Relaxed structures: P3121 GeO2(10-10) on Pnma SrZnO2(001)

2 cells of GeO2(10-10) on 3 of SrZnO2(001), with [0001] along [100]; the film is strained by +2.5% and +1.5% in the plane and −1.2% along its normal. The learned potential PET-MAD placed the film on the substrate, for up to three pairs of terminations. DFT then relaxed up to 6 Å on each side of the interface, with the rest of the substrate held and the rest of the film rigid, and the same atoms of each slab alone.

The interface (30 Ge, 108 O, 24 Sr and 24 Zn atoms), relaxed in r2SCAN+rVV10:
186
Lattice="0 5.7911 0 -9.9988 0 0 0 0 56" pbc="T T F"
O -7.498 4.408 7.05
O -4.165 4.408 7.05
O -0.833 4.408 7.05
Zn -9.165 3.937 7.748
Zn -5.832 3.937 7.748
Zn -2.499 3.937 7.748
Sr -7.499 0.884 8.003
Sr -4.166 0.884 8.003
Sr -0.833 0.884 8.003
O -9.166 2.442 9.049
O -5.834 2.442 9.049
O -2.501 2.442 9.049
O -9.167 5.423 9.373
O -5.834 5.423 9.373
O -2.501 5.423 9.373
Sr -7.499 3.903 10.487
Sr -4.166 3.903 10.487
Sr -0.833 3.903 10.487
Zn -9.165 1.105 10.61
Zn -5.832 1.105 10.61
Zn -2.499 1.105 10.61
O -7.498 1.493 11.587
O -4.165 1.493 11.587
O -0.832 1.493 11.587
O -9.165 4.286 12.474
O -5.833 4.286 12.474
O -2.5 4.286 12.474
Sr -9.165 1.783 13.506
Sr -5.833 1.783 13.506
Sr -2.5 1.783 13.506
Zn -7.499 4.606 13.491
Zn -4.166 4.606 13.491
Zn -0.833 4.606 13.491
O -7.499 0.29 14.761
O -4.166 0.29 14.761
O -0.833 0.29 14.761
O -7.499 3.185 14.933
O -4.166 3.185 14.933
O -0.833 3.185 14.933
Zn -7.499 1.711 16.203
Zn -4.166 1.711 16.203
Zn -0.833 1.711 16.203
Sr -9.165 4.679 16.188
Sr -5.833 4.679 16.188
Sr -2.5 4.679 16.188
O -9.165 1.391 17.22
O -5.833 1.391 17.22
O -2.5 1.391 17.22
O -7.499 4.4 18.133
O -4.166 4.4 18.133
O -0.833 4.4 18.133
Sr -7.499 1.112 19.165
Sr -4.166 1.112 19.165
Sr -0.833 1.112 19.165
Zn -9.165 4.08 19.15
Zn -5.833 4.08 19.15
Zn -2.5 4.08 19.15
O -9.165 2.606 20.42
O -5.833 2.606 20.42
O -2.5 2.606 20.42
O -9.165 5.501 20.592
O -5.833 5.501 20.592
O -2.5 5.501 20.592
Sr -7.499 4.008 21.847
Sr -4.166 4.008 21.847
Sr -0.833 4.008 21.847
Zn -9.165 1.185 21.862
Zn -5.833 1.185 21.862
Zn -2.5 1.185 21.862
O -7.499 1.505 22.879
O -4.166 1.505 22.879
O -0.833 1.505 22.879
O -9.127 4.304 23.786
O -5.898 4.302 23.805
O -2.486 4.286 23.797
Zn -4.2 4.636 24.71
Sr -5.883 1.824 24.805
Sr -2.476 1.805 24.756
Zn -0.766 4.624 24.797
Sr -9.144 1.788 24.887
Zn -7.548 4.654 24.91
O -4.24 0.33 25.913
O -0.78 0.299 26.044
O -4.231 3.243 26.2
O -0.78 3.2 26.216
O -7.501 0.322 26.275
O -7.512 3.195 26.305
Zn -4.054 1.725 27.327
Sr -2.507 4.741 27.295
Sr -5.806 4.721 27.445
Zn -0.99 1.763 27.488
Zn -7.44 1.853 27.725
Sr -9.23 4.627 27.803
O -2.568 1.134 28.258
O -5.621 1.238 28.513
O -9.295 1.426 28.554
O -7.222 3.727 29.085
O -1.233 3.965 29.14
O -3.866 3.009 29.889
Ge -4.873 1.568 30.096
Ge -9.748 1.522 30.277
Ge -2.162 3.261 30.401
O -1.408 1.706 30.745
O -4.278 0.061 30.755
Ge -7.302 3.32 30.768
O -9.219 5.75 30.859
O -8.977 2.88 31.031
O -6.175 2.042 31.138
O -2.318 4.196 31.9
O -7.079 4.485 32.059
Ge -3.484 5.445 32.284
Ge -8.459 5.494 32.421
O -2.855 1.186 32.834
O -7.894 1.259 32.913
O -9.602 4.917 33.604
O -4.569 4.886 33.55
O -5.4 2.204 34.09
O -0.432 2.23 34.055
Ge -7.033 1.689 34.342
Ge -2.062 1.675 34.303
Ge -9.537 3.586 34.727
Ge -4.537 3.586 34.727
O -7.906 3.028 35.002
O -2.907 3.028 35.002
O -7.132 0.235 35.293
O -2.133 0.235 35.293
O -5.171 4.095 36.275
O -0.172 4.095 36.275
Ge -6.122 5.526 36.623
Ge -1.123 5.526 36.623
O -5.164 1.161 36.968
O -0.165 1.161 36.968
O -7.134 5.03 37.954
O -2.135 5.03 37.954
O -7.907 2.236 38.242
O -2.907 2.236 38.242
Ge -9.536 1.677 38.518
Ge -4.537 1.677 38.518
Ge -7.037 3.586 38.944
Ge -2.038 3.586 38.944
O -5.407 3.028 39.218
O -0.407 3.028 39.218
O -9.632 0.235 39.51
O -4.633 0.235 39.51
O -7.671 4.095 40.492
O -2.671 4.095 40.492
Ge -8.622 5.526 40.84
Ge -3.623 5.526 40.84
O -7.664 1.161 41.185
O -2.664 1.161 41.185
O -9.634 5.03 42.17
O -4.635 5.03 42.17
O -5.407 2.236 42.459
O -0.407 2.236 42.459
Ge -7.036 1.677 42.734
Ge -2.037 1.677 42.734
Ge -9.537 3.586 43.16
Ge -4.537 3.586 43.16
O -7.906 3.028 43.435
O -2.907 3.028 43.435
O -7.132 0.235 43.727
O -2.133 0.235 43.727
O -5.17 4.112 44.7
O -0.171 4.112 44.7
Ge -6.051 5.579 45.028
Ge -1.052 5.579 45.028
O -5.005 1.196 45.201
O -0.005 1.196 45.201
O -6.892 5.208 46.493
O -1.893 5.208 46.493
O -7.734 2.342 46.553
O -2.734 2.342 46.553
Ge -9.338 1.677 46.729
Ge -4.339 1.677 46.729
O -5.189 2.925 47.601
O -0.19 2.925 47.601
O -9.249 0.215 47.727
O -4.25 0.215 47.727
Ge -6.846 2.671 48.049
Ge -1.847 2.671 48.049
Ge -7.585 5.563 48.056
Ge -2.586 5.563 48.056
O -6.927 1.147 48.94
O -1.927 1.147 48.94
O -7.424 4.062 48.938
O -2.425 4.062 48.938

The strained slab of P3121 GeO2(10-10) alone (30 Ge and 60 O atoms), relaxed in r2SCAN+rVV10:
90
Lattice="0 5.7911 0 -9.9988 0 0 0 0 33.6" pbc="T T F"
O -5.835 4.484 6.858
O -0.925 4.535 6.862
O -7.276 2.017 7.939
O -2.273 2.017 7.944
Ge -6.44 3.567 8.052
Ge -1.46 3.579 8.057
O -9.421 0.247 8.794
O -4.419 0.243 8.797
Ge -8.52 1.708 9.102
Ge -3.518 1.704 9.105
O -9.687 3.114 9.133
O -4.689 3.104 9.149
O -7.229 4.192 9.589
O -2.233 4.181 9.612
Ge -8.902 4.667 9.736
Ge -3.905 4.664 9.744
O -7.778 1.237 10.618
O -2.777 1.228 10.621
O -9.53 4.861 11.359
O -4.539 4.863 11.363
O -5.416 2.193 11.923
O -0.417 2.194 11.921
Ge -7.068 1.684 12.135
Ge -2.068 1.684 12.135
Ge -9.559 3.588 12.55
Ge -4.56 3.588 12.55
O -7.929 3.03 12.825
O -2.929 3.03 12.825
O -7.155 0.237 13.116
O -2.155 0.237 13.116
O -5.193 4.097 14.098
O -0.194 4.097 14.098
Ge -6.145 5.528 14.447
Ge -1.145 5.528 14.447
O -5.186 1.163 14.791
O -0.187 1.163 14.791
O -7.157 5.032 15.777
O -2.157 5.032 15.777
O -7.929 2.238 16.065
O -2.929 2.238 16.065
Ge -9.558 1.679 16.341
Ge -4.559 1.679 16.341
Ge -7.059 3.588 16.767
Ge -2.06 3.588 16.767
O -5.429 3.03 17.041
O -0.429 3.03 17.041
O -9.654 0.237 17.333
O -4.655 0.237 17.333
O -7.693 4.097 18.315
O -2.693 4.097 18.315
Ge -8.644 5.528 18.663
Ge -3.645 5.528 18.663
O -7.686 1.163 19.008
O -2.686 1.163 19.008
O -9.656 5.032 19.993
O -4.657 5.032 19.993
O -5.429 2.238 20.282
O -0.43 2.238 20.282
Ge -7.059 1.679 20.557
Ge -2.059 1.679 20.557
Ge -9.559 3.588 20.983
Ge -4.56 3.588 20.983
O -7.929 3.03 21.258
O -2.929 3.03 21.258
O -7.155 0.237 21.55
O -2.155 0.237 21.55
O -5.193 4.114 22.523
O -0.193 4.114 22.523
Ge -6.074 5.581 22.851
Ge -1.074 5.581 22.851
O -5.027 1.198 23.024
O -0.028 1.198 23.024
O -6.914 5.21 24.316
O -1.915 5.21 24.316
O -7.756 2.344 24.377
O -2.757 2.344 24.377
Ge -9.361 1.679 24.552
Ge -4.361 1.679 24.552
O -5.211 2.927 25.424
O -0.212 2.927 25.424
O -9.271 0.217 25.55
O -4.272 0.217 25.55
Ge -6.868 2.673 25.872
Ge -1.869 2.673 25.872
Ge -7.607 5.564 25.879
Ge -2.608 5.564 25.879
O -6.949 1.149 26.763
O -1.949 1.149 26.763
O -7.446 4.064 26.761
O -2.447 4.064 26.761

The interface (30 Ge, 108 O, 24 Sr and 24 Zn atoms), relaxed in r2SCAN+rVV10:
186
Lattice="0 5.7911 0 -9.9988 0 0 0 0 57.6" pbc="T T F"
O -7.498 4.408 7.261
O -4.165 4.408 7.261
O -0.833 4.408 7.261
Zn -9.165 3.937 7.96
Zn -5.832 3.937 7.96
Zn -2.499 3.937 7.96
Sr -7.499 0.884 8.214
Sr -4.166 0.884 8.214
Sr -0.833 0.884 8.214
O -9.166 2.442 9.26
O -5.834 2.442 9.26
O -2.501 2.442 9.26
O -9.167 5.423 9.584
O -5.834 5.423 9.584
O -2.501 5.423 9.584
Sr -7.499 3.903 10.699
Sr -4.166 3.903 10.699
Sr -0.833 3.903 10.699
Zn -9.165 1.105 10.822
Zn -5.832 1.105 10.822
Zn -2.499 1.105 10.822
O -7.498 1.493 11.798
O -4.165 1.493 11.798
O -0.832 1.493 11.798
O -9.165 4.286 12.685
O -5.833 4.286 12.685
O -2.5 4.286 12.685
Sr -9.165 1.783 13.717
Sr -5.833 1.783 13.717
Sr -2.5 1.783 13.717
Zn -7.499 4.606 13.703
Zn -4.166 4.606 13.703
Zn -0.833 4.606 13.703
O -7.499 0.29 14.972
O -4.166 0.29 14.972
O -0.833 0.29 14.972
O -7.499 3.185 15.145
O -4.166 3.185 15.145
O -0.833 3.185 15.145
Zn -7.499 1.711 16.414
Zn -4.166 1.711 16.414
Zn -0.833 1.711 16.414
Sr -9.165 4.679 16.4
Sr -5.833 4.679 16.4
Sr -2.5 4.679 16.4
O -9.165 1.391 17.431
O -5.833 1.391 17.431
O -2.5 1.391 17.431
O -7.499 4.4 18.344
O -4.166 4.4 18.344
O -0.833 4.4 18.344
Sr -7.499 1.112 19.376
Sr -4.166 1.112 19.376
Sr -0.833 1.112 19.376
Zn -9.165 4.08 19.362
Zn -5.833 4.08 19.362
Zn -2.5 4.08 19.362
O -9.165 2.606 20.631
O -5.833 2.606 20.631
O -2.5 2.606 20.631
O -9.165 5.501 20.804
O -5.833 5.501 20.804
O -2.5 5.501 20.804
Zn -9.165 1.185 22.073
Zn -5.833 1.185 22.073
Zn -2.5 1.185 22.073
Sr -7.499 4.008 22.059
Sr -4.166 4.008 22.059
Sr -0.833 4.008 22.059
O -7.499 1.505 23.09
O -4.166 1.505 23.09
O -0.833 1.505 23.09
O -9.178 4.296 23.964
O -5.842 4.259 23.988
O -2.48 4.286 24.034
Sr -9.165 1.781 25.016
Sr -5.839 1.776 24.989
Sr -2.478 1.863 25.047
Zn -7.524 4.578 25.015
Zn -4.195 4.637 25.003
Zn -0.787 4.661 25.035
O -4.084 0.361 26.161
O -7.586 0.224 26.269
O -0.811 0.319 26.376
O -7.556 3.169 26.423
O -4.2 3.328 26.543
O -0.785 3.257 26.467
Zn -7.384 1.666 27.602
Zn -4.34 1.722 27.61
Zn -0.718 1.805 27.727
Sr -2.494 4.805 27.668
Sr -5.957 4.586 27.868
Sr -9.2 4.598 27.956
O -2.601 1.554 28.433
O -5.823 1.098 28.475
O -9.103 1.263 28.765
O -7.529 3.409 29.429
O -1.14 3.518 29.469
Ge -2.207 2.271 30.019
Ge -8.184 1.977 30.141
O -7.27 0.539 30.615
O -1.712 0.685 30.604
O -3.641 2.878 30.87
O -9.11 2.438 31.57
O -4.76 5.321 31.644
O -9.608 5.295 31.927
Ge -6.409 0.025 32.024
Ge -1.229 0.087 32.154
Ge -3.795 3.977 32.245
Ge -8.785 3.877 32.513
O -7.111 4.339 32.663
O -2.2 4.531 32.69
O -6.479 1.385 33.123
O -1.425 1.482 33.184
O -4.398 3.272 33.721
O -9.336 3.41 34.099
Ge -5.371 1.956 34.341
Ge -0.305 1.992 34.414
O -9.338 0.571 34.734
O -4.367 0.573 34.737
O -6.309 2.514 35.716
O -1.31 2.514 35.716
O -7.081 5.308 36.005
O -2.082 5.308 36.005
Ge -8.711 0.075 36.28
Ge -3.711 0.075 36.28
Ge -6.212 3.958 36.706
Ge -1.212 3.958 36.706
O -9.581 4.516 36.981
O -4.581 4.516 36.981
O -8.807 1.518 37.272
O -3.807 1.518 37.272
O -6.845 3.449 38.254
O -1.846 3.449 38.254
Ge -7.797 2.018 38.603
Ge -2.797 2.018 38.603
O -6.838 0.592 38.948
O -1.839 0.592 38.948
O -8.809 2.514 39.933
O -3.809 2.514 39.933
O -9.581 5.308 40.221
O -4.581 5.308 40.221
Ge -6.211 0.075 40.497
Ge -1.211 0.075 40.497
Ge -8.711 3.958 40.923
Ge -3.712 3.958 40.923
O -7.081 4.516 41.198
O -2.081 4.516 41.198
O -6.307 1.518 41.489
O -1.307 1.518 41.489
O -9.345 3.449 42.471
O -4.345 3.449 42.471
Ge -5.297 2.018 42.82
Ge -0.297 2.018 42.82
O -9.338 0.592 43.164
O -4.338 0.592 43.164
O -6.309 2.514 44.15
O -1.31 2.514 44.15
O -7.081 5.308 44.438
O -2.082 5.308 44.438
Ge -8.71 0.075 44.714
Ge -3.711 0.075 44.714
Ge -6.219 3.962 45.129
Ge -1.22 3.962 45.129
O -9.576 4.485 45.361
O -4.576 4.485 45.361
O -8.677 1.347 45.913
O -3.678 1.347 45.913
O -6.952 3.487 46.632
O -1.953 3.487 46.632
O -6.288 0.611 47.517
O -1.289 0.611 47.517
Ge -7.934 1.186 47.487
Ge -2.934 1.186 47.487
Ge -7.575 3.989 48.185
Ge -2.576 3.989 48.185
O -8.727 5.43 48.204
O -3.728 5.43 48.204
O -8.405 2.491 48.544
O -3.406 2.491 48.544
Ge -5.5 0.098 49.103
Ge -0.501 0.098 49.103
O -6.269 4.308 49.27
O -1.27 4.308 49.27
O -5.267 1.163 50.318
O -0.268 1.163 50.318

The strained slab of P3121 GeO2(10-10) alone (30 Ge and 60 O atoms), relaxed in r2SCAN+rVV10:
90
Lattice="0 5.7911 0 -9.9988 0 0 0 0 33.6" pbc="T T F"
O -6.609 0.556 6.895
O -1.612 0.557 6.895
O -6.108 3.433 6.893
O -1.11 3.434 6.892
Ge -6.765 2.057 7.777
Ge -1.766 2.058 7.776
Ge -6.025 4.958 7.784
Ge -1.028 4.959 7.783
O -8.428 2.501 8.11
O -3.429 2.501 8.11
O -9.368 5.21 8.227
O -4.367 5.209 8.228
Ge -8.518 3.966 9.105
Ge -3.518 3.965 9.105
O -6.066 1.703 9.338
O -1.067 1.703 9.336
O -6.913 4.631 9.279
O -1.914 4.631 9.279
O -9.187 3.485 10.632
O -4.187 3.485 10.633
Ge -5.23 2.074 10.805
Ge -0.232 2.074 10.804
O -9.345 0.608 11.131
O -4.346 0.608 11.132
O -6.315 2.514 12.106
O -1.315 2.514 12.106
O -7.087 5.307 12.395
O -2.087 5.307 12.395
Ge -8.716 0.075 12.67
Ge -3.717 0.075 12.67
Ge -6.217 3.958 13.096
Ge -1.218 3.958 13.096
O -9.586 4.516 13.371
O -4.587 4.516 13.371
O -8.812 1.518 13.662
O -3.813 1.518 13.662
O -6.851 3.449 14.644
O -1.851 3.449 14.644
Ge -7.802 2.018 14.993
Ge -2.803 2.018 14.993
O -6.844 0.591 15.338
O -1.845 0.591 15.338
O -8.814 2.514 16.323
O -3.815 2.514 16.323
O -9.586 5.307 16.611
O -4.587 5.307 16.611
Ge -6.217 0.075 16.887
Ge -1.217 0.075 16.887
Ge -8.717 3.958 17.313
Ge -3.718 3.958 17.313
O -7.087 4.516 17.588
O -2.087 4.516 17.588
O -6.313 1.518 17.879
O -1.313 1.518 17.879
O -9.351 3.449 18.861
O -4.351 3.449 18.861
Ge -5.303 2.018 19.209
Ge -0.303 2.018 19.209
O -9.344 0.591 19.555
O -4.344 0.591 19.555
O -6.315 2.514 20.54
O -1.315 2.514 20.54
O -7.087 5.307 20.828
O -2.087 5.307 20.828
Ge -8.716 0.075 21.104
Ge -3.717 0.075 21.104
Ge -6.225 3.961 21.519
Ge -1.226 3.961 21.519
O -9.581 4.485 21.751
O -4.582 4.485 21.751
O -8.683 1.346 22.303
O -3.683 1.346 22.303
O -6.958 3.486 23.022
O -1.959 3.486 23.022
O -6.294 0.611 23.907
O -1.295 0.611 23.907
Ge -7.939 1.186 23.877
Ge -2.94 1.186 23.877
Ge -7.581 3.989 24.575
Ge -2.582 3.989 24.575
O -8.733 5.43 24.594
O -3.734 5.43 24.594
O -8.411 2.491 24.934
O -3.412 2.491 24.934
Ge -5.506 0.098 25.493
Ge -0.507 0.098 25.493
O -6.275 4.307 25.66
O -1.275 4.307 25.66
O -5.273 1.163 26.708
O -0.274 1.163 26.708
